Relaxed structures: MgZr3N

In MgZr3N, one N atom in 8 was replaced by P or As. All runs used one cell of 40 atoms, in which the atoms and the lattice relaxed.

MgZr3N (Pm-3m), relaxed in vdW-DF3-opt2 (Quantum ESPRESSO):
{"group": "Pm-3m", "cell": {"a": 4.5}, "sites": [["Mg", "1a", 0, 0, 0], ["N", "1b", 0.5, 0.5, 0.5], ["Zr", "3c", 0, 0.5, 0.5]]}

P substituting for N in MgZr3N (Pm-3m), 1 in 8, relaxed in r2SCAN (our DFT code):
{"group": "Pm-3m", "cell": {"a": 9.142}, "sites": [["Mg", "8g", 0.2497, 0.2497, 0.2497], ["N", "1b", 0.5, 0.5, 0.5], ["N", "3c", 0, 0.5, 0.5], ["N", "3d", 0, 0, 0.5], ["P", "1a", 0, 0, 0], ["Zr", "6e", 0, 0, 0.2659], ["Zr", "6f", 0.2508, 0.5, 0.5], ["Zr", "12h", 0, 0.2524, 0.5]]}

P substituting for N in MgZr3N (Pm-3m), 1 in 8, relaxed in PBEsol (our DFT code):
{"group": "Pm-3m", "cell": {"a": 9.064}, "sites": [["Mg", "8g", 0.2495, 0.2495, 0.2495], ["N", "1b", 0.5, 0.5, 0.5], ["N", "3c", 0, 0.5, 0.5], ["N", "3d", 0, 0, 0.5], ["P", "1a", 0, 0, 0], ["Zr", "6e", 0, 0, 0.2661], ["Zr", "6f", 0.2508, 0.5, 0.5], ["Zr", "12h", 0, 0.2523, 0.5]]}

P substituting for N in MgZr3N (Pm-3m), 1 in 8, relaxed in HSE06 (our DFT code):
{"group": "Pm-3m", "cell": {"a": 9.103}, "sites": [["Mg", "8g", 0.2496, 0.2496, 0.2496], ["N", "1b", 0.5, 0.5, 0.5], ["N", "3c", 0, 0.5, 0.5], ["N", "3d", 0, 0, 0.5], ["P", "1a", 0, 0, 0], ["Zr", "6e", 0, 0, 0.2656], ["Zr", "6f", 0.2506, 0.5, 0.5], ["Zr", "12h", 0, 0.2521, 0.5]]}

As substituting for N in MgZr3N (Pm-3m), 1 in 8, relaxed in r2SCAN (our DFT code):
{"group": "Pm-3m", "cell": {"a": 9.177}, "sites": [["As", "1a", 0, 0, 0], ["Mg", "8g", 0.2496, 0.2496, 0.2496], ["N", "1b", 0.5, 0.5, 0.5], ["N", "3c", 0, 0.5, 0.5], ["N", "3d", 0, 0, 0.5], ["Zr", "6e", 0, 0, 0.2716], ["Zr", "6f", 0.2511, 0.5, 0.5], ["Zr", "12h", 0, 0.2533, 0.5]]}

As substituting for N in MgZr3N (Pm-3m), 1 in 8, relaxed in PBEsol (our DFT code):
{"group": "Pm-3m", "cell": {"a": 9.098}, "sites": [["As", "1a", 0, 0, 0], ["Mg", "8g", 0.2494, 0.2494, 0.2494], ["N", "1b", 0.5, 0.5, 0.5], ["N", "3c", 0, 0.5, 0.5], ["N", "3d", 0, 0, 0.5], ["Zr", "6e", 0, 0, 0.2714], ["Zr", "6f", 0.251, 0.5, 0.5], ["Zr", "12h", 0, 0.2532, 0.5]]}

As substituting for N in MgZr3N (Pm-3m), 1 in 8, relaxed in vdW-DF3-opt2 (Quantum ESPRESSO):
{"group": "Pm-3m", "cell": {"a": 9.141}, "sites": [["As", "1a", 0, 0, 0], ["Mg", "8g", 0.2494, 0.2494, 0.2494], ["N", "1b", 0.5, 0.5, 0.5], ["N", "3c", 0, 0.5, 0.5], ["N", "3d", 0, 0, 0.5], ["Zr", "6e", 0, 0, 0.2719], ["Zr", "6f", 0.2511, 0.5, 0.5], ["Zr", "12h", 0, 0.2532, 0.5]]}

As substituting for N in MgZr3N (Pm-3m), 1 in 8, relaxed in HSE06 (our DFT code):
{"group": "Pm-3m", "cell": {"a": 9.139}, "sites": [["As", "1a", 0, 0, 0], ["Mg", "8g", 0.2495, 0.2495, 0.2495], ["N", "1b", 0.5, 0.5, 0.5], ["N", "3c", 0, 0.5, 0.5], ["N", "3d", 0, 0, 0.5], ["Zr", "6e", 0, 0, 0.2713], ["Zr", "6f", 0.2508, 0.5, 0.5], ["Zr", "12h", 0, 0.253, 0.5]]}
